Relaxed structures: Pm-3m Rb3AuO(110) on C2/c BiO2(100)

2 cells of Rb3AuO(110) on 3 of BiO2(100), with [001] along [001]; the film is strained by +1.8% and +0.3% in the plane and −0.5% along its normal. The learned potential PET-MAD placed the film on the substrate, for up to three pairs of terminations. DFT then relaxed up to 6 Å on each side of the interface, with the rest of the substrate held and the rest of the film rigid, and the same atoms of each slab alone.

The interface (12 Au, 48 Bi, 108 O and 36 Rb atoms), relaxed in r2SCAN+rVV10:
204
Lattice="0 5.5623 0 -15.4957 0 0 0 0 60.48" pbc="T T F"
Bi -11.799 1.939 7.497
Bi -6.634 1.939 7.497
Bi -1.468 1.939 7.497
O -15.094 1.126 8.028
O -9.929 1.126 8.028
O -4.764 1.126 8.028
O -10.861 3.796 7.966
O -5.696 3.796 7.966
O -0.531 3.796 7.966
O -13.138 3.048 8.993
O -7.973 3.048 8.993
O -2.808 3.048 8.993
O -12.486 0.514 9.11
O -7.32 0.514 9.11
O -2.155 0.514 9.11
Bi -11.565 4.289 9.822
Bi -6.4 4.289 9.822
Bi -1.234 4.289 9.822
Bi -14.261 1.476 9.872
Bi -9.096 1.476 9.872
Bi -3.931 1.476 9.872
O -15.114 5.327 10.713
O -9.949 5.327 10.713
O -4.784 5.327 10.713
O -10.652 2.612 10.757
O -5.487 2.612 10.757
O -0.322 2.612 10.757
O -12.466 4.745 11.631
O -7.3 4.745 11.631
O -2.135 4.745 11.631
O -13.372 1.957 11.685
O -8.207 1.957 11.685
O -3.041 1.957 11.685
Bi -11.693 1.066 12.765
Bi -6.528 1.066 12.765
Bi -1.363 1.066 12.765
Bi -14.133 3.847 12.765
Bi -8.968 3.847 12.765
Bi -3.802 3.847 12.765
O -13.351 0.163 13.861
O -8.186 0.163 13.861
O -3.021 0.163 13.861
O -12.475 2.945 13.861
O -7.31 2.945 13.861
O -2.144 2.945 13.861
O -15.162 2.335 14.835
O -9.996 2.335 14.835
O -4.831 2.335 14.835
O -10.665 5.116 14.835
O -5.499 5.116 14.835
O -0.334 5.116 14.835
Bi -14.204 0.657 15.695
Bi -9.039 0.657 15.695
Bi -3.874 0.657 15.695
Bi -11.622 3.438 15.695
Bi -6.457 3.438 15.695
Bi -1.291 3.438 15.695
O -12.579 1.76 16.554
O -7.414 1.76 16.554
O -2.249 1.76 16.554
O -13.247 4.541 16.554
O -8.082 4.541 16.554
O -2.917 4.541 16.554
O -15.057 1.15 17.528
O -9.892 1.15 17.528
O -4.727 1.15 17.528
O -10.769 3.931 17.528
O -5.604 3.931 17.528
O -0.438 3.931 17.528
Bi -11.55 0.247 18.624
Bi -6.385 0.247 18.624
Bi -1.22 0.247 18.624
Bi -14.276 3.028 18.624
Bi -9.111 3.028 18.624
Bi -3.946 3.028 18.624
O -10.769 2.126 19.72
O -5.604 2.126 19.72
O -0.438 2.126 19.72
O -15.057 4.907 19.72
O -9.892 4.907 19.72
O -4.727 4.907 19.72
O -13.247 1.516 20.694
O -8.082 1.516 20.694
O -2.917 1.516 20.694
O -12.579 4.297 20.694
O -7.414 4.297 20.694
O -2.249 4.297 20.694
Bi -11.622 2.619 21.553
Bi -6.457 2.619 21.553
Bi -1.291 2.619 21.553
Bi -14.204 5.4 21.553
Bi -9.039 5.4 21.553
Bi -3.874 5.4 21.553
O -10.665 0.941 22.413
O -5.499 0.941 22.413
O -0.334 0.941 22.413
O -15.162 3.722 22.413
O -9.996 3.722 22.413
O -4.831 3.722 22.413
O -13.351 0.331 23.386
O -8.186 0.331 23.386
O -3.021 0.331 23.386
O -12.475 3.112 23.386
O -7.31 3.112 23.386
O -2.144 3.112 23.386
Bi -14.133 2.209 24.482
Bi -8.968 2.209 24.482
Bi -3.802 2.209 24.482
Bi -11.693 4.991 24.482
Bi -6.528 4.991 24.482
Bi -1.363 4.991 24.482
O -12.428 1.33 25.518
O -2.076 1.35 25.544
O -7.273 1.323 25.553
O -13.387 4.1 25.564
O -8.185 4.087 25.605
O -3.062 4.101 25.559
O -4.808 0.667 26.55
O -9.975 0.678 26.566
O -10.685 3.459 26.561
O -5.546 3.545 26.59
O -15.119 0.691 26.705
O -0.342 3.447 26.696
Bi -6.365 1.806 27.347
Bi -11.624 1.761 27.375
Bi -14.193 4.532 27.447
Bi -9.097 4.534 27.404
Bi -3.865 4.551 27.447
Bi -1.322 1.761 27.471
O -12.51 0.052 28.14
O -8.144 2.784 28.137
O -2.167 5.548 28.061
O -7.508 0.215 28.222
O -13.239 2.811 28.17
O -3.032 2.766 28.186
O -10.706 2.014 29.236
O -5.821 2.118 29.298
O -9.604 4.935 29.386
O -4.591 4.915 29.384
O -0.608 1.859 29.477
O -14.69 4.761 29.522
Bi -8.796 1.343 29.714
Bi -14.2 1.191 30.078
Rb -1.741 4.242 30.243
Rb -11.902 4.145 30.346
Bi -4.323 1.208 30.42
Rb -6.806 4.11 30.806
O -5.698 0.843 31.868
O -14.493 0.834 32.142
Rb -14.807 3.672 32.53
Au -9.945 3.458 32.876
Au -3.071 3.452 33.002
Rb -1.106 0.803 34.017
Rb -12.167 0.801 34.106
Rb -8.344 0.745 34.189
Rb -4.723 0.676 34.378
O -10.353 0.751 36.179
O -2.606 0.751 36.179
Au -14.227 3.533 36.179
Rb -10.353 3.533 36.179
Au -6.479 3.533 36.179
Rb -2.606 3.533 36.179
Rb -12.29 0.751 38.101
Rb -8.416 0.751 38.101
Rb -4.543 0.751 38.101
Rb -0.669 0.751 38.101
O -14.227 0.751 40.023
O -6.479 0.751 40.023
Rb -14.227 3.533 40.023
Au -10.353 3.533 40.023
Rb -6.479 3.533 40.023
Au -2.606 3.533 40.023
Rb -12.29 0.751 41.945
Rb -8.416 0.751 41.945
Rb -4.543 0.751 41.945
Rb -0.669 0.751 41.945
O -10.353 0.751 43.867
O -2.606 0.751 43.867
Au -14.227 3.533 43.867
Rb -10.353 3.533 43.867
Au -6.479 3.533 43.867
Rb -2.606 3.533 43.867
Rb -12.29 0.751 45.788
Rb -8.416 0.751 45.788
Rb -4.543 0.751 45.788
Rb -0.669 0.751 45.788
O -14.227 0.751 47.71
O -6.479 0.751 47.71
Rb -14.227 3.533 47.71
Au -10.353 3.533 47.71
Rb -6.479 3.533 47.71
Au -2.606 3.533 47.71
Rb -8.684 0.751 49.348
Rb -0.936 0.751 49.348
Rb -12.536 0.756 49.889
Rb -4.788 0.756 49.889
Au -14.555 3.545 51.284
Au -6.807 3.545 51.284
O -10.256 0.751 51.542
O -2.508 0.751 51.542
Rb -10.782 3.536 51.562
Rb -3.034 3.536 51.562
Rb -8.226 0.755 53.009
Rb -0.478 0.755 53.009

The strained slab of Pm-3m Rb3AuO(110) alone (12 Au, 12 O and 36 Rb atoms), relaxed in r2SCAN+rVV10:
60
Lattice="0 5.5623 0 -15.4957 0 0 0 0 35.84" pbc="T T F"
Rb -12.108 0.665 6.85
Rb -4.35 0.691 6.886
O -14.133 0.687 8.329
O -6.399 0.676 8.342
Rb -14.635 3.468 8.318
Rb -6.905 3.458 8.294
Au -10.713 3.456 8.583
Au -2.96 3.479 8.589
Rb -8.715 0.683 9.957
Rb -0.949 0.69 9.96
Rb -12.586 0.694 10.538
Rb -4.863 0.662 10.555
O -10.37 0.674 12.16
O -2.622 0.674 12.16
Au -14.244 3.455 12.16
Rb -10.37 3.455 12.16
Au -6.496 3.455 12.16
Rb -2.622 3.455 12.16
Rb -12.307 0.674 14.082
Rb -8.433 0.674 14.082
Rb -4.559 0.674 14.082
Rb -0.685 0.674 14.082
O -14.244 0.674 16.004
O -6.496 0.674 16.004
Rb -14.244 3.455 16.004
Au -10.37 3.455 16.004
Rb -6.496 3.455 16.004
Au -2.622 3.455 16.004
Rb -12.307 0.674 17.926
Rb -8.433 0.674 17.926
Rb -4.559 0.674 17.926
Rb -0.685 0.674 17.926
O -10.37 0.674 19.848
O -2.622 0.674 19.848
Au -14.244 3.455 19.848
Rb -10.37 3.455 19.848
Au -6.496 3.455 19.848
Rb -2.622 3.455 19.848
Rb -12.307 0.674 21.77
Rb -8.433 0.674 21.77
Rb -4.559 0.674 21.77
Rb -0.685 0.674 21.77
O -14.244 0.674 23.692
O -6.496 0.674 23.692
Rb -14.244 3.455 23.692
Au -10.37 3.455 23.692
Rb -6.496 3.455 23.692
Au -2.622 3.455 23.692
Rb -8.701 0.674 25.329
Rb -0.953 0.674 25.329
Rb -12.553 0.679 25.87
Rb -4.805 0.679 25.87
Au -14.572 3.467 27.265
Au -6.824 3.467 27.265
O -10.273 0.673 27.523
O -2.525 0.673 27.523
Rb -10.799 3.458 27.543
Rb -3.051 3.458 27.543
Rb -8.243 0.677 28.99
Rb -0.495 0.677 28.99
